Relaxed structures: amorphous Co39Fe36Ta17B8

A learned potential made each cell by melting and quenching, and DFT then relaxed it at 0 K.

A cell of the glass, with its volume free (8 B, 39 Co, 36 Fe and 17 Ta atoms), relaxed in r2SCAN:
100
Lattice="10.6234 0 0 0 10.6234 0 0 0 10.6234" pbc="T T T"
B 3.827 6.899 0.116
Fe 1.833 7.261 0.214
Fe 1.663 9.685 0.224
Ta 3.48 0.889 0.644
Co 7.465 6.459 0.589
Co 10.132 9.876 0.988
Co 7.749 9.111 1.146
Fe 5.596 7.719 1.207
Ta 7.259 3.63 1.296
Co 0.275 5.703 1.268
Ta 2.101 3.383 1.45
Co 5.193 9.915 1.396
Fe 9.99 3.344 1.469
Ta 4.759 5.198 1.495
Co 1.056 0.954 1.896
Fe 3.4 7.932 1.886
Ta 8.896 1.068 1.972
Co 6.45 1.249 2.025
Co 4.663 2.708 2.04
Co 9.327 7.546 2.126
Fe 1.022 8.293 2.118
Co 2.305 5.967 2.492
B 9.146 9.473 2.701
Co 2.912 9.979 2.732
Co 8.983 5.12 2.884
Fe 7.036 9.782 3.147
Ta 7.166 6.896 3.156
Co 0.741 4.37 3.379
Fe 2.579 1.604 3.482
Co 6.176 4.636 3.513
Fe 4.977 8.57 3.646
Fe 0.076 2.22 3.713
Fe 8.26 2.963 3.725
Co 3.511 3.933 3.673
Fe 4.827 0.399 3.772
Ta 0.535 10.142 3.787
Fe 4.244 6.235 3.867
B 7.241 1.126 3.968
Co 5.73 2.509 4.14
Ta 0.113 6.984 4.058
Fe 2.555 8.108 4.5
Fe 8.837 8.679 4.501
Co 9.05 0.635 4.824
B 6.754 8.396 4.88
B 3.786 2.118 5.042
Co 2.18 5.483 4.966
Co 7.684 4.665 5.349
Fe 1.853 3.124 5.398
Co 6.856 10.353 5.398
Co 10.419 4.966 5.46
Fe 5.927 6.616 5.455
Co 2.87 10.611 5.453
Ta 4.848 4.066 5.934
Fe 4.857 9.215 5.904
Fe 0.894 1.025 5.971
Co 7.211 2.1 6.014
Ta 9.596 2.841 6.15
Co 5.09 1.059 6.214
Ta 8.685 6.844 6.159
B 8.521 9.708 6.327
Co 3.674 6.522 6.371
Ta 0.187 9.171 6.412
Fe 1.042 6.737 6.706
Co 6.937 8.431 6.937
Fe 2.822 8.746 7.065
Fe 3.315 2.271 7.184
Co 9.338 0.665 7.332
Co 6.204 5.682 7.472
Co 7.617 3.906 7.574
Ta 1.885 4.502 7.579
Fe 7.102 0.241 7.79
Fe 9.739 4.894 7.868
Fe 4.998 7.79 7.88
Fe 0.55 2.279 8.016
B 10.067 7.258 7.98
Co 5.852 2.419 8.161
Co 8.884 8.9 8.198
Co 4.757 10.483 8.263
Ta 2.242 0.258 8.488
Fe 4.366 4.447 8.49
Fe 2.962 6.765 8.662
Fe 8 6.507 8.783
Fe 1.154 8.424 8.76
B 4.178 1.652 9.095
Fe 10.435 10.413 9.152
Co 0.565 6.093 9.267
Ta 8.777 2.515 9.359
Co 2.559 2.774 9.499
Ta 6.65 8.754 9.627
Co 6.678 4.415 9.676
Co 5.408 6.427 9.716
Fe 0.477 3.894 9.889
Fe 3.815 8.879 9.916
Co 8.345 0.091 9.998
Fe 6.094 0.962 10.22
Fe 2.712 5.083 10.335
Ta 9.678 7.837 10.332
Fe 0.647 1.55 10.435
Co 4.75 3.197 10.462
Co 9.107 4.989 10.49

A cell of the glass, with its volume free (8 B, 39 Co, 36 Fe and 17 Ta atoms), relaxed in r2SCAN:
100
Lattice="10.6416 0 0 0 10.6416 0 0 0 10.6416" pbc="T T T"
Fe 5.392 1.341 0.217
Co 1.708 8.651 0.556
Co 4.28 9.332 0.771
Fe 6.306 3.519 0.853
Co 10.137 2.44 1.031
Co 10.029 8.315 1.07
Co 2.584 0.331 1.213
Fe 6.624 10.133 1.201
Co 5.185 7.231 1.382
Ta 2.797 5.553 1.453
Co 7.503 7.978 1.745
Co 0.187 4.555 1.849
Ta 3.884 2.682 1.913
B 4.954 4.874 1.867
Co 6.907 5.565 1.864
Fe 9.169 6.149 1.928
B 8.785 9.538 2.073
Fe 8.292 3.394 2.263
Fe 9.085 0.863 2.407
Co 0.844 7.043 2.418
Fe 4.759 0.233 2.566
Co 0.927 1.359 2.611
Fe 6.685 1.683 2.558
Co 0.506 9.649 2.583
Ta 2.91 8.476 2.83
Co 5.418 8.753 3.156
Fe 1.797 3.625 3.284
B 3.844 4.51 3.29
Co 4.755 6.312 3.371
Fe 9.283 7.97 3.516
Fe 5.91 3.908 3.56
Co 7.508 9.87 3.643
Co 3.078 1.161 3.775
Fe 9.977 2.988 3.943
Fe 6.881 7.074 3.948
Fe 8.292 5.079 3.978
Co 10.611 5.555 4.056
Ta 2.457 5.995 4.416
Co 1.701 10.185 4.622
Fe 9.94 10.154 4.621
Co 8.405 1.224 4.708
Fe 0.704 8.07 4.709
Fe 4.032 9.839 4.812
Ta 5.735 1.004 5.022
Fe 3.54 3.152 4.953
Co 7.482 3.204 5.048
Fe 1.168 1.759 5.064
B 7.975 8.499 5.131
B 6.164 9.032 5.125
Fe 4.489 7.581 5.357
Co 4.979 5.243 5.533
Co 8.938 6.692 5.536
Co 1.209 4.058 5.717
Co 9.591 4.513 6.056
B 9.3 0.354 6.442
Fe 3.159 0.805 6.4
Fe 0.565 6.386 6.421
Co 2.555 8.551 6.369
Fe 7.569 10.029 6.357
Co 9.953 2.258 6.461
Fe 5.421 3.134 6.479
Fe 7.309 4.822 6.667
Fe 9.603 8.59 6.678
Co 2.843 5.918 6.839
Ta 6.68 7.287 6.766
Ta 0.821 10.39 7.163
Ta 5.205 9.646 7.3
Ta 7.509 1.77 7.374
Co 1.561 2.318 7.363
Fe 3.269 3.755 7.5
Co 5.1 5.17 7.944
Co 9.505 6.367 8.132
Co 4.188 7.347 8.091
Co 8.759 3.828 8.178
Fe 0.625 4.54 8.164
Fe 1.552 7.509 8.3
Ta 4.56 1.523 8.406
Co 8.043 8.456 8.462
Fe 9.181 10.607 8.455
Fe 10.262 2.177 8.94
Co 7.231 5.839 8.913
Fe 6.883 0.016 9.067
Co 6.422 3.492 9.056
Co 1.991 1.186 9.197
Co 2.773 5.404 9.248
Ta 2.909 9.66 9.158
Co 10.377 8.632 9.269
B 5.055 10.253 9.674
Ta 6.012 8.149 9.803
Fe 4.131 3.57 9.989
Fe 5.258 5.614 10.339
Fe 3.369 7.335 10.323
Fe 8.497 7.074 10.382
B 3.328 1.706 10.515
Ta 8.978 4.449 10.464
Ta 0.513 6.308 10.457
Ta 0.223 0.15 10.63
Ta 8.072 1.649 10.551
Ta 1.539 3.275 10.628
Co 8.482 9.625 10.606

A cell of the glass, with its volume free (8 B, 39 Co, 36 Fe and 17 Ta atoms), relaxed in r2SCAN:
100
Lattice="10.6285 0 0 0 10.6285 0 0 0 10.6285" pbc="T T T"
Ta 9.788 5.552 0.169
Fe 4.943 6.69 0.343
Ta 8.231 8.203 0.276
Co 9.897 3.07 0.406
Co 7.153 5.962 0.633
Fe 1.343 4.085 0.803
Fe 5.469 1.399 0.926
Fe 1.568 1.292 0.987
Fe 5.477 4.202 1.058
Co 7.444 10.342 1.111
Co 10.399 7.87 1.152
Co 3.528 2.767 1.292
Co 7.824 1.987 1.479
Fe 1.668 9.135 1.502
Co 3.534 10.611 1.569
Fe 3.359 5.385 1.683
Fe 9.887 10.218 1.729
Fe 7.911 4.351 2.124
Co 6.494 7.879 2.108
Ta 3.812 8.011 2.054
Fe 1.153 6.286 2.153
Ta 10.27 1.975 2.646
Co 10.22 4.493 2.565
Co 8.827 6.613 2.588
Fe 5.598 5.879 2.955
Ta 5.759 10.147 2.97
Co 1.385 0.144 3.055
Ta 5.999 2.523 3.205
Fe 1.872 3.981 3.155
Fe 8.379 8.841 3.158
Co 8.051 0.581 3.417
Fe 3.721 1.261 3.493
Co 4.125 4.093 3.621
Ta 0.366 8.392 3.632
Co 8.395 2.933 3.938
B 9.929 10.398 3.958
Ta 2.889 6.44 4.247
Co 2.967 9.286 4.209
Co 5.106 7.985 4.325
Co 8.811 5.185 4.441
Fe 1.692 1.979 4.458
Co 0.473 5.883 4.486
Co 7.129 6.856 4.668
Fe 0.002 3.626 4.816
Fe 6.604 4.26 5.061
Fe 9.5 1.247 5.263
Co 9.356 7.441 5.294
Co 1.034 10.491 5.382
Fe 6.87 1.554 5.502
Fe 4.506 2.686 5.539
Co 4.732 5.614 5.546
Ta 7.68 9.607 5.545
Co 2.34 3.922 5.685
Ta 4.812 10.283 5.652
Co 1.316 7.839 5.806
Fe 8.832 3.545 6.317
Fe 2.891 1.044 6.411
B 8.566 5.747 6.353
Co 3.616 7.807 6.376
B 2.437 9.467 6.459
Fe 5.867 7.889 6.645
Ta 0.48 2.156 6.953
Fe 0.03 6.054 6.958
Ta 10.23 9.349 6.978
Co 6.684 5.693 7.083
Fe 2.492 5.792 7.172
Fe 8.378 0.977 7.337
Fe 4.569 4.157 7.378
B 4.663 6.209 7.508
Fe 8.25 7.539 7.472
Co 5.039 1.467 7.623
Ta 6.877 3.168 7.734
Fe 6.307 9.973 7.944
Co 2.727 2.869 8.012
Co 3.926 9.701 7.954
Fe 1.623 0.012 8.086
Fe 1.713 8.012 8.206
Co 8.83 5.019 8.28
B 10.094 0.589 8.495
Co 9.297 2.693 8.719
B 1.062 6.101 8.922
Fe 4.038 7.53 8.86
Co 8.443 9.699 8.887
Co 0.751 4.138 8.983
Co 6.462 7.648 9
Co 10.07 7.415 9.075
Fe 5.984 5.243 9.271
B 8.058 6.414 9.395
Co 0.831 1.775 9.508
Fe 6.875 1.127 9.565
Fe 4.997 2.987 9.598
Ta 3.523 0.918 9.67
Ta 3.291 5.027 9.654
Ta 0.326 9.597 9.973
B 2.418 2.91 10.091
Co 2.897 9.163 10.137
Fe 7.558 3.494 10.32
Co 9.214 0.899 10.416
Co 1.764 7.03 10.593
Ta 5.468 9.401 10.574

A cell of the glass, with its volume free (8 B, 39 Co, 36 Fe and 17 Ta atoms), relaxed in r2SCAN:
100
Lattice="10.6232 0 0 0 10.6232 0 0 0 10.6232" pbc="T T T"
Fe 2.309 0.279 0.029
Fe 1.15 4.766 0.081
Co 0.537 8.514 0.136
Co 2.328 6.746 0.221
Ta 4.989 6.811 0.227
Fe 4.788 0.5 0.302
Fe 6.117 3.078 0.502
Ta 9.374 5.691 0.483
Co 7.391 7.723 0.544
Co 9.021 9.913 0.54
Fe 0.268 1.806 0.722
B 0.285 10.352 0.934
Co 6.995 5.239 1.067
B 9.358 7.969 1.107
Fe 2.912 8.874 1.064
Fe 8.533 3.14 1.374
Fe 7.022 0.986 1.452
Fe 2.437 2.546 1.494
Co 5.258 9.066 1.541
B 3.544 0.251 1.947
Co 4.701 4.802 1.907
Co 0.564 6.868 1.924
Fe 4.622 2.195 2.074
Co 0.029 3.846 2.08
Co 1.571 0.066 2.33
Ta 2.246 5.1 2.633
Fe 6.187 6.937 2.555
Co 3.657 7.206 2.591
Fe 10.309 8.993 2.622
Ta 9.562 0.896 2.694
B 8.594 4.784 2.673
Co 8.558 6.876 2.666
Ta 7.626 9.262 2.711
B 1.734 8.574 2.763
Fe 5.392 0.223 3.12
Ta 6.499 3.481 3.176
Fe 0.978 2.174 3.576
B 5.367 8.615 3.553
Co 3.408 9.458 3.56
Co 3.783 3.561 3.847
Co 10.274 5.477 3.774
Fe 3.107 1.247 3.855
Co 9.161 3.203 3.949
Co 7.435 1.122 4.07
Fe 4.969 5.747 4.122
Co 1.548 7.267 4.257
Ta 1.021 9.972 4.672
Ta 7.636 5.409 4.787
Ta 9.617 7.655 4.785
Fe 6.835 7.793 4.843
Co 8.967 9.943 4.774
Fe 5.224 1.815 4.932
Co 4.143 7.825 5.048
Ta 1.012 4.053 5.211
Co 3.026 5.566 5.367
Fe 5.599 9.812 5.402
B 1.565 1.436 5.629
Ta 9.767 1.411 5.69
Fe 7.334 2.87 5.673
Co 3.057 2.864 5.9
Co 5.2 4.153 5.874
Co 3.433 0.147 5.971
Fe 9.369 4.185 6.336
Fe 7.213 0.713 6.493
Fe 0.198 6.226 6.516
Ta 2.186 7.874 6.649
Co 7.736 9.04 6.703
Ta 5.47 6.519 6.844
Co 8.207 6.763 6.965
Fe 10.216 8.918 7.092
Co 1.175 0.013 7.238
B 2.492 1.531 7.228
Fe 0.651 2.543 7.27
Co 4.34 8.831 7.32
Fe 7.129 4.409 7.436
Ta 4.802 2.209 7.502
Ta 3.035 4.822 7.648
Co 8.815 2.343 7.931
Co 5.747 10.479 8.093
Co 0.706 4.59 8.2
Co 3.335 0.261 8.525
Fe 9.282 5.382 8.462
Fe 8.435 10.525 8.491
Fe 6.436 8.27 8.613
Co 3.67 6.939 8.747
Co 0.99 6.78 8.862
Fe 5.353 4.513 9.008
Co 2.043 8.916 9.001
Fe 6.665 1.718 9.153
Fe 7.138 6.132 9.302
Ta 9.136 8.031 9.283
Fe 0.111 0.047 9.356
Ta 1.907 2.441 9.359
Fe 7.839 3.841 9.719
Fe 4.324 9.099 9.736
Co 10.125 3.314 9.773
Co 4.25 2.482 9.913
Co 6.805 9.876 10.345
Co 8.603 1.478 10.38
Fe 3.483 4.549 10.562
